Relaxed surfaces of Y3Zn2Al (P-3m1)

Miller indices refer to the conventional cell with roughly a = 5.1 Å, c = 12.5 Å. A slab's termination, or an adsorbate's site, needn't be the most stable one. Unless it was free, the lattice is the bulk crystal's, which may come from another functional.

A (01-14) slab (10 Al, 30 Y and 20 Zn atoms), relaxed in r2SCAN+rVV10:
60
Lattice="5.049 0 0 0 21.4184 0 0 0 25.4629" pbc="T T F"
Y 0 1.805 7.614
Al 2.525 3.614 7.615
Y 0 5.359 7.642
Y 0 19.612 7.629
Y 0 8.964 7.702
Y 0 12.491 7.74
Y 0 16.045 7.724
Al 2.525 17.808 7.68
Zn 2.525 10.713 7.787
Zn 2.525 14.354 7.84
Zn 2.525 7.108 7.855
Zn 2.525 21.378 7.853
Al 0 21.412 10.135
Y 2.525 1.801 10.2
Zn 0 3.572 10.176
Al 0 7.145 10.178
Y 2.525 8.955 10.22
Zn 0 10.736 10.2
Y 2.525 12.518 10.2
Zn 0 14.258 10.193
Zn 0 17.838 10.17
Y 2.525 5.352 10.253
Y 2.525 16.041 10.311
Y 2.525 19.598 10.277
Zn 2.525 0.027 12.694
Y 0 1.752 12.732
Al 2.525 3.546 12.734
Y 0 5.358 12.731
Zn 2.525 7.139 12.731
Y 0 8.919 12.732
Al 2.525 10.731 12.729
Y 0 12.525 12.731
Y 0 16.079 12.721
Zn 2.525 17.848 12.731
Y 0 19.616 12.742
Zn 2.525 14.25 12.769
Y 2.525 5.322 15.243
Y 2.525 8.925 15.21
Y 2.525 16.098 15.186
Y 2.525 19.655 15.152
Zn 0 0.019 15.27
Y 2.525 1.759 15.263
Zn 0 3.541 15.262
Al 0 7.132 15.285
Zn 0 10.705 15.286
Y 2.525 12.476 15.263
Al 0 14.284 15.328
Zn 0 17.857 15.293
Zn 2.525 7.169 17.608
Zn 2.525 14.318 17.61
Zn 2.525 21.342 17.623
Y 0 1.786 17.723
Zn 2.525 3.565 17.676
Y 0 19.65 17.739
Y 0 5.313 17.76
Y 0 8.918 17.821
Al 2.525 10.663 17.848
Y 0 12.473 17.849
Y 0 16.083 17.834
Al 2.525 17.887 17.783

A (11-20) slab (10 Al, 30 Y and 20 Zn atoms), relaxed in r2SCAN+rVV10:
60
Lattice="8.7451 0 0 0 12.3628 0 0 0 25.398" pbc="T T F"
Y 0.001 3.062 7.628
Al 2.929 4.075 7.585
Y 5.821 5.176 7.618
Y 2.924 7.187 7.618
Al 5.816 8.288 7.585
Y 8.744 9.301 7.628
Y 2.898 1.006 7.686
Y 5.847 11.357 7.686
Zn 0 0 7.8
Zn 5.767 2.13 7.82
Zn 0 6.181 7.796
Zn 2.978 10.232 7.82
Zn 4.373 0 10.135
Zn 1.421 2.046 10.141
Al 7.275 4.11 10.135
Al 1.47 8.253 10.135
Zn 7.324 10.316 10.141
Y 7.271 0.997 10.204
Y 4.342 3.063 10.233
Y 1.458 5.147 10.194
Zn 4.373 6.181 10.169
Y 7.287 7.216 10.194
Y 4.403 9.3 10.233
Y 1.474 11.366 10.204
Zn 0 0 12.699
Y 2.911 1.005 12.699
Zn 5.838 2.08 12.699
Y 8.74 3.077 12.699
Al 2.906 4.14 12.699
Y 5.845 5.151 12.699
Zn 0 6.181 12.699
Y 2.9 7.212 12.699
Al 5.839 8.222 12.699
Y 0.005 9.286 12.699
Zn 2.907 10.283 12.699
Y 5.835 11.358 12.699
Y 7.271 0.997 15.194
Y 4.342 3.063 15.165
Y 1.458 5.147 15.204
Zn 4.373 6.181 15.229
Y 7.287 7.216 15.204
Y 4.403 9.3 15.165
Y 1.474 11.366 15.194
Zn 4.373 0 15.263
Zn 1.421 2.046 15.257
Al 7.275 4.11 15.263
Al 1.47 8.253 15.263
Zn 7.324 10.316 15.257
Zn 0 0 17.598
Zn 5.767 2.13 17.578
Zn 0 6.181 17.602
Zn 2.978 10.232 17.578
Y 2.898 1.006 17.712
Y 5.847 11.357 17.712
Y 0.001 3.062 17.77
Al 2.929 4.075 17.813
Y 5.821 5.176 17.78
Y 2.924 7.187 17.78
Al 5.816 8.288 17.813
Y 8.744 9.301 17.77

A (10-12) slab (6 Al, 18 Y and 12 Zn atoms), relaxed in r2SCAN+rVV10 with the first 12 atoms held:
36
Lattice="5.049 0 0 0 15.1432 0 0 0 24.2575" pbc="T T F"
Al 2.525 2.527 11.234
Zn 0 5.031 11.22
Zn 2.525 7.568 11.229
Zn 0 10.105 11.238
Al 2.525 12.609 11.224
Zn 0 15.139 11.229
Y 0 2.55 13.036
Y 2.525 5.077 13.038
Y 0 7.533 12.99
Y 2.525 10.06 12.992
Y 0 12.619 13.017
Y 2.525 15.135 13.011
Zn 0 10.044 7.637
Zn 2.525 2.706 7.72
Al 0 14.966 7.718
Al 0 5.089 7.777
Zn 2.525 7.405 7.756
Zn 2.525 12.816 7.768
Y 2.525 0.039 9.401
Y 0 2.484 9.366
Y 0 7.634 9.411
Y 2.525 10.061 9.368
Y 0 12.529 9.396
Y 2.525 5.061 9.467
Al 0 0.004 14.838
Zn 0 5.039 14.85
Zn 2.525 7.578 14.829
Al 0 10.084 14.815
Zn 2.525 2.52 14.866
Zn 2.525 12.602 14.863
Y 0 2.549 16.514
Y 2.525 5.048 16.451
Y 0 7.54 16.472
Y 2.525 10.083 16.518
Y 0 12.61 16.513
Y 2.525 15.14 16.53

A (12-34) slab (16 Al, 48 Y and 32 Zn atoms), relaxed in r2SCAN+rVV10:
96
Lattice="13.3584 0 0 -5.725 14.0193 0 0 0 25.5407" pbc="T T F"
Y 2.737 6.632 7.683
Y 8.49 8.903 7.75
Y 4.698 1.778 7.752
Y 10.396 4.244 7.751
Y 0.756 11.315 7.785
Y 6.558 13.598 7.778
Al 7.647 2.97 7.907
Al 5.639 7.872 7.888
Zn 1.86 0.847 7.986
Zn 0.007 5.398 8.04
Zn 3.759 12.563 7.969
Zn -1.944 10.113 8.091
Zn 10.256 1.484 8.882
Al 2.75 3.84 8.907
Y 5.699 5.049 8.92
Y -1.938 7.364 8.991
Y 3.702 9.844 9.029
Zn 6.53 10.832 8.983
Y -3.847 12.118 9.016
Y -0.103 2.669 9.108
Zn 8.511 6.184 9.084
Al 0.853 8.56 9.056
Y 7.55 0.285 9.231
Zn -1.093 13.165 9.168
Zn 3.968 7.1 10.412
Zn 5.846 2.462 10.499
Al -3.685 9.394 10.537
Zn 0.102 0.035 10.562
Al -1.784 4.754 10.584
Y 2.931 1.215 10.694
Y 8.718 3.49 10.721
Y 1.099 5.89 10.703
Y 6.768 8.227 10.698
Zn 2.007 11.683 10.658
Y 4.864 12.943 10.661
Y -0.836 10.558 10.77
Al 6.654 5.416 11.868
Zn -0.983 7.732 11.921
Al 4.73 10.159 11.931
Zn -2.893 12.468 11.906
Zn 8.594 0.738 12.008
Zn 0.918 3.123 11.968
Y 3.841 4.285 11.999
Y 9.546 6.634 12.021
Y 7.658 11.32 11.979
Y 11.473 1.944 12.075
Y 1.932 8.938 12.113
Y 0.001 13.686 12.086
Y 4.748 7.419 13.428
Y 0.931 0.394 13.466
Zn 3.811 1.599 13.533
Y 6.679 2.671 13.454
Y -2.867 9.724 13.52
Y 2.838 12.072 13.542
Zn 9.573 3.889 13.635
Y -0.978 5.038 13.561
Al 1.949 6.199 13.61
Zn 7.663 8.625 13.619
Zn 5.761 13.234 13.572
Al 0.025 10.942 13.673
Y 9.473 1.123 14.847
Y 7.515 5.799 14.771
Y -0.089 8.13 14.842
Y 5.581 10.467 14.837
Y -2.039 12.867 14.82
Y 1.816 3.414 14.879
Zn 4.672 4.674 14.882
Zn 12.303 2.303 14.979
Al 10.364 6.963 15.004
Al 8.464 11.603 14.956
Zn 0.833 13.895 15.041
Zn 2.711 9.258 15.129
Y 4.854 2.053 16.309
Zn 7.772 3.192 16.372
Y 6.782 13.688 16.433
Y 10.526 4.239 16.524
Y 2.978 6.514 16.511
Al 5.826 7.797 16.485
Y 8.618 8.993 16.55
Zn -1.832 10.173 16.457
Zn 0.149 5.525 16.557
Y 0.98 11.308 16.621
Al 3.929 12.517 16.634
Zn 2.148 0.854 16.658
Zn 8.623 6.244 17.45
Zn 6.672 10.959 17.501
Zn 10.544 1.491 17.555
Zn 2.92 3.794 17.572
Al -0.968 13.388 17.633
Al 1.04 8.485 17.653
Y 7.706 0.56 17.789
Y 0.121 2.759 17.763
Y 5.923 5.042 17.756
Y -1.811 7.454 17.791
Y -3.716 12.114 17.79
Y 3.943 9.726 17.857

A (01-13) slab (16 Al, 48 Y and 32 Zn atoms), relaxed in r2SCAN+rVV10:
96
Lattice="10.098 0 0 -2.5245 18.0253 0 0 0 27.2958" pbc="T T F"
Y 2.602 5.944 7.985
Y 7.477 5.959 7.968
Zn -0.017 4.518 8.071
Al -0.006 7.528 8.118
Al 5.041 7.878 8.151
Y 2.412 9.468 8.354
Y 7.675 9.472 8.353
Zn 5.042 11.052 8.752
Zn -0.006 11.336 8.843
Y 2.523 13.06 8.884
Y 7.567 13.064 8.879
Zn -0.004 14.704 9.247
Zn 5.045 14.923 9.222
Y 2.494 16.582 9.397
Y 7.596 16.578 9.41
Zn 7.551 0.333 9.784
Zn 2.545 0.496 9.791
Y -0.022 2.102 9.886
Y 5.073 2.17 9.85
Al 2.497 3.796 10.062
Al 7.606 3.871 10.07
Y 5.035 5.591 10.447
Y 0.022 5.627 10.604
Zn 2.546 7.409 10.689
Zn 7.561 7.379 10.673
Y -0.006 9.151 10.919
Y 5.06 9.149 10.999
Al 2.521 10.923 11.096
Al 7.58 10.937 11.095
Y 5.045 12.737 11.293
Y 0.004 12.735 11.468
Zn 2.529 14.506 11.578
Zn 7.568 14.494 11.58
Y -0.008 16.32 11.848
Y 5.055 16.309 11.901
Zn 5.054 0.029 12.05
Zn 10.093 0.025 12.115
Y 7.556 1.822 12.422
Y 2.542 1.821 12.455
Zn -0.005 3.475 12.697
Zn 5.054 3.559 12.676
Y 2.522 5.292 12.996
Y 7.579 5.309 12.986
Al 5.047 7.019 13.171
Al 0.003 7.116 13.248
Y 2.522 8.851 13.436
Y 7.577 8.852 13.432
Zn 5.047 10.667 13.631
Zn 0.002 10.541 13.665
Y 2.527 12.357 13.86
Y 7.57 12.355 13.864
Al 5.046 14.091 14.048
Al 0.002 14.189 14.125
Y 2.527 15.916 14.3
Y 7.568 15.899 14.31
Zn -0.005 17.648 14.619
Zn 5.054 17.733 14.599
Y 5.032 1.361 14.84
Y 0.017 1.36 14.874
Zn 2.52 3.153 15.246
Zn 7.579 3.157 15.181
Y -0.006 4.898 15.395
Y 5.057 4.887 15.448
Zn 2.52 6.701 15.718
Zn 7.579 6.713 15.715
Y 5.045 8.472 15.828
Y 0.004 8.47 16.003
Al 2.528 10.284 16.2
Al 7.567 10.271 16.201
Y -0.011 12.058 16.297
Y 5.055 12.056 16.377
Zn 2.503 13.799 16.607
Zn 7.586 13.828 16.623
Y 5.027 15.581 16.692
Y 0.014 15.617 16.849
Al 7.541 17.336 17.226
Al 2.552 17.412 17.234
Y 2.501 1.012 17.445
Y 7.595 1.08 17.41
Zn 5.029 2.686 17.505
Zn 0.023 2.849 17.512
Y 2.555 4.625 17.899
Y 7.551 4.63 17.886
Zn 5.053 6.504 18.049
Zn 0.004 6.285 18.074
Y 2.526 8.147 18.412
Y 7.58 8.144 18.417
Zn 5.055 9.871 18.453
Zn 0.007 10.155 18.544
Y 2.637 11.739 18.942
Y 7.472 11.736 18.943
Al 0.008 13.329 19.144
Al 5.055 13.68 19.178
Zn 5.066 16.69 19.225
Y 7.67 15.248 19.328
Y 2.447 15.264 19.311

A (22-41) slab (18 Al, 54 Y and 36 Zn atoms), relaxed in r2SCAN+rVV10 with the first 40 atoms held:
108
Lattice="8.7451 0 0 4.3726 24.8541 0 0 0 26.4956" pbc="T T F"
Y 8.745 14.823 11.204
Al 2.915 15.877 11.311
Y 5.83 16.915 11.417
Zn 8.745 17.935 11.521
Y 11.66 18.956 11.626
Al 5.83 19.994 11.731
Y 8.745 21.048 11.839
Zn 11.66 22.019 11.938
Y 5.83 23.101 12.049
Zn 8.745 24.085 12.149
Y 7.288 0.215 12.25
Zn 1.458 1.297 12.36
Y 4.373 2.268 12.459
Al 7.288 3.322 12.567
Y 1.458 4.36 12.673
Zn 4.373 5.38 12.777
Y 7.288 6.401 12.881
Al 1.458 7.438 12.987
Y 4.373 8.492 13.095
Zn 7.288 9.464 13.194
Y 10.203 10.546 13.304
Zn 4.373 11.53 13.405
Y 7.288 12.513 13.505
Zn 10.203 13.595 13.616
Y 4.373 14.567 13.715
Al 7.288 15.621 13.823
Y 10.203 16.659 13.929
Zn 4.373 17.679 14.033
Y 7.288 18.699 14.137
Al 10.203 19.737 14.243
Y 4.373 20.791 14.351
Zn 7.288 21.763 14.45
Y 10.203 22.845 14.56
Zn 4.373 23.828 14.661
Y 7.288 24.812 14.761
Zn 5.83 1.04 14.872
Y 8.745 2.012 14.971
Al 2.915 3.066 15.078
Y 5.83 4.103 15.184
Zn 8.745 5.124 15.289
Y 1.737 4.974 7.776
Y 7.457 7.052 7.882
Al 1.672 7.955 7.936
Zn 4.406 6.249 7.998
Y 4.514 9.125 7.999
Y 10.252 11.023 8.276
Zn 7.394 10.008 8.371
Y 7.264 13.04 8.5
Zn 4.378 12.052 8.572
Zn 10.166 14.094 8.732
Y 4.357 15.082 8.68
Al 7.264 16.104 8.71
Y 10.182 17.164 8.873
Zn 4.358 18.148 9.13
Y 7.282 19.181 9.071
Al 10.176 20.245 9.112
Y 4.345 21.263 9.306
Zn 7.304 22.201 9.549
Y 10.195 23.299 9.544
Y 2.858 0.453 9.724
Zn 4.345 24.281 9.723
Y 8.723 2.503 9.93
Zn 5.729 1.496 9.979
Al 2.938 3.485 9.996
Y 5.816 4.581 10.038
Zn 8.728 5.534 10.16
Al 5.84 7.681 10.411
Y 2.922 6.645 10.477
Y 8.802 8.737 10.639
Zn 2.979 9.756 10.614
Zn 8.751 11.787 10.823
Y 5.851 10.794 10.861
Y 2.902 12.769 11.038
Zn 5.809 13.839 11.083
Y 2.918 6.159 15.346
Al 5.847 7.179 15.536
Y 8.762 8.24 15.544
Zn 2.922 9.245 15.758
Y 5.812 10.289 15.762
Zn 8.713 11.276 15.965
Y 2.875 12.281 15.998
Zn 5.86 13.37 16.198
Y 8.749 14.363 16.186
Al 2.871 15.417 16.45
Y 5.842 16.444 16.533
Zn 8.75 17.379 16.52
Y 11.676 18.446 16.714
Al 5.834 19.551 16.844
Zn 11.71 21.505 16.847
Y 8.747 20.532 16.886
Y 5.863 22.6 17.055
Zn 8.762 23.606 17.08
Zn 1.431 0.863 17.263
Y 11.655 24.6 17.257
Y 4.394 1.787 17.5
Al 7.323 2.788 17.689
Y 1.467 3.882 17.728
Zn 4.367 4.912 17.655
Y 7.3 5.863 17.949
Al 1.443 6.957 18.049
Zn 7.325 8.88 18.013
Y 4.357 7.966 18.128
Y 10.171 10.009 18.3
Zn 4.293 10.988 18.276
Zn 10.006 13.1 18.407
Y 7.162 11.926 18.491
Y 4.279 13.993 18.68
Al 7.312 14.866 18.743

A (21-30) slab (14 Al, 42 Y and 28 Zn atoms), relaxed in r2SCAN+rVV10 with the first 28 atoms held:
84
Lattice="12.3628 0 0 0 13.3584 0 0 0 26.3178" pbc="T T F"
Zn 2.077 3.817 11.506
Y 5.156 3.817 11.506
Al 8.25 3.817 11.506
Y 11.374 3.817 11.506
Zn 0 0.954 12.057
Y 3.053 0.954 12.057
Zn 6.181 0.954 12.057
Y 9.31 0.954 12.057
Y 0.989 11.45 12.608
Al 4.113 11.45 12.608
Y 7.207 11.45 12.608
Zn 10.286 11.45 12.608
Zn 2.077 8.588 13.159
Y 5.156 8.588 13.159
Al 8.25 8.588 13.159
Y 11.374 8.588 13.159
Zn 0 5.725 13.71
Y 3.053 5.725 13.71
Zn 6.181 5.725 13.71
Y 9.31 5.725 13.71
Y 0.989 2.863 14.261
Al 4.113 2.863 14.261
Y 7.207 2.863 14.261
Zn 10.286 2.863 14.261
Zn 2.077 0 14.812
Y 5.156 0 14.812
Al 8.25 0 14.812
Y 11.374 0 14.812
Y 7.345 10.486 7.685
Al 4.237 10.155 7.797
Y 1.192 10.605 7.8
Zn 10.392 10.199 7.912
Y 5.479 7.496 8.145
Al 8.597 7.749 8.124
Y 11.654 7.578 8.192
Zn 2.435 7.835 8.314
Y 3.016 4.835 8.706
Y 9.272 4.825 8.716
Zn 6.141 4.684 8.922
Zn 12.325 4.739 8.907
Al 4.069 2.017 9.209
Y 1.006 1.899 9.271
Y 7.183 1.882 9.255
Zn 10.24 2 9.44
Y 5.009 12.455 9.733
Al 8.163 12.431 9.779
Y 11.247 12.406 9.814
Zn 1.928 12.512 9.907
Zn 6.084 9.609 10.315
Zn 12.328 9.563 10.367
Y 3.042 9.576 10.521
Y 9.289 9.55 10.501
Al 4.156 6.699 10.883
Zn 10.363 6.67 10.883
Y 1.036 6.686 11.006
Y 7.246 6.703 10.989
Y 3.064 10.5 15.301
Y 9.301 10.467 15.324
Zn 6.19 10.491 15.401
Zn 12.355 10.517 15.41
Y 0.96 7.638 15.839
Y 7.208 7.607 15.829
Zn 10.308 7.549 15.953
Al 4.106 7.608 15.955
Al 8.314 4.716 16.524
Y 11.461 4.737 16.545
Zn 2.162 4.763 16.468
Y 5.238 4.755 16.548
Zn 0.024 1.812 16.903
Zn 6.218 1.801 16.896
Y 9.325 1.904 17.045
Y 3.053 1.961 17.054
Zn 10.303 12.388 17.405
Y 1.054 12.364 17.548
Y 7.241 12.341 17.619
Al 4.138 12.482 17.622
Zn 1.937 9.43 17.947
Y 11.198 9.524 18.084
Al 8.06 9.434 18.174
Y 4.984 9.59 18.161
Zn 6.121 6.918 18.432
Zn 12.301 6.856 18.477
Y 2.927 6.614 18.588
Y 9.173 6.647 18.602

A (22-41) slab (18 Al, 54 Y and 36 Zn atoms), relaxed in r2SCAN+rVV10 with the first 40 atoms held:
108
Lattice="8.7451 0 0 4.3726 24.8541 0 0 0 26.5011" pbc="T T F"
Zn 7.288 9.977 11.206
Y 10.203 11.059 11.317
Zn 4.373 12.042 11.417
Y 7.288 13.026 11.518
Zn 10.203 14.108 11.628
Y 4.373 15.08 11.727
Al 7.288 16.134 11.835
Y 10.203 17.171 11.941
Zn 4.373 18.192 12.045
Y 7.288 19.212 12.149
Al 10.203 20.25 12.255
Y 4.373 21.304 12.363
Zn 7.288 22.275 12.462
Y 10.203 23.357 12.572
Zn 4.373 24.341 12.673
Y 2.915 0.471 12.773
Zn 5.83 1.553 12.884
Y 8.745 2.524 12.983
Al 2.915 3.578 13.091
Y 5.83 4.616 13.197
Zn 8.745 5.637 13.301
Y 2.915 6.657 13.405
Al 5.83 7.695 13.511
Y 8.745 8.749 13.619
Zn 2.915 9.72 13.718
Y 5.83 10.802 13.828
Zn 8.745 11.786 13.929
Y 2.915 12.77 14.029
Zn 5.83 13.852 14.14
Y 8.745 14.823 14.239
Al 2.915 15.877 14.346
Y 5.83 16.915 14.452
Zn 8.745 17.935 14.556
Y 11.66 18.956 14.661
Al 5.83 19.994 14.767
Y 8.745 21.048 14.874
Zn 11.66 22.019 14.973
Y 5.83 23.101 15.084
Zn 8.745 24.085 15.184
Y 7.288 0.215 15.285
Zn 0.029 0.13 7.715
Y 3.077 1.016 7.896
Y 8.91 3.099 7.983
Al 3.103 4.067 8.002
Zn 5.899 2.247 8.088
Y 5.934 5.208 8.128
Y 2.959 7.132 8.331
Zn 8.788 6.182 8.472
Al 5.831 8.251 8.465
Y 8.742 9.252 8.571
Zn 2.973 10.139 8.846
Y 5.837 11.282 8.835
Zn 8.73 12.28 9.007
Y 2.892 13.279 9.031
Zn 5.782 14.364 9.238
Y 8.747 15.346 9.204
Al 2.915 16.352 9.221
Y 5.814 17.423 9.383
Zn 8.729 18.443 9.642
Y 11.648 19.445 9.579
Al 5.805 20.482 9.663
Y 8.714 21.578 9.784
Zn 11.681 22.491 9.987
Y 5.768 23.574 10.021
Y 7.216 0.673 10.163
Zn 8.706 24.574 10.173
Zn 1.421 1.748 10.374
Y 4.386 2.791 10.549
Al 7.312 3.812 10.532
Y 1.499 4.865 10.712
Zn 4.398 5.898 10.743
Y 7.292 6.912 10.942
Al 1.469 7.958 10.953
Y 4.377 8.998 11.18
Zn 1.441 1.261 15.413
Y 4.363 2.271 15.414
Al 7.275 3.321 15.664
Y 1.457 4.352 15.659
Zn 4.35 5.369 15.868
Y 7.249 6.419 15.873
Y 4.373 8.487 16.011
Al 1.455 7.46 16.095
Zn 7.331 9.585 16.345
Zn 4.428 11.598 16.409
Y 10.28 10.58 16.478
Y 7.337 12.576 16.54
Zn 10.247 13.706 16.519
Y 4.428 14.576 16.811
Al 7.334 15.656 16.959
Y 10.225 16.701 17.015
Zn 4.397 17.71 16.952
Y 7.312 18.71 17.214
Al 10.215 19.789 17.379
Y 4.377 20.791 17.403
Zn 7.345 21.762 17.362
Y 10.233 22.852 17.576
Zn 4.394 23.847 17.594
Zn 5.759 1.145 17.752
Y 7.287 24.825 17.768
Y 8.752 2.015 18.045
Al 2.944 2.984 18.129
Zn 8.674 5.065 18.118
Y 5.796 4.136 18.283
Y 2.787 6.007 18.501
Zn 2.87 8.86 18.508
Al 5.613 7.227 18.553
Y 8.575 8.098 18.623
Y 5.497 10.219 18.679
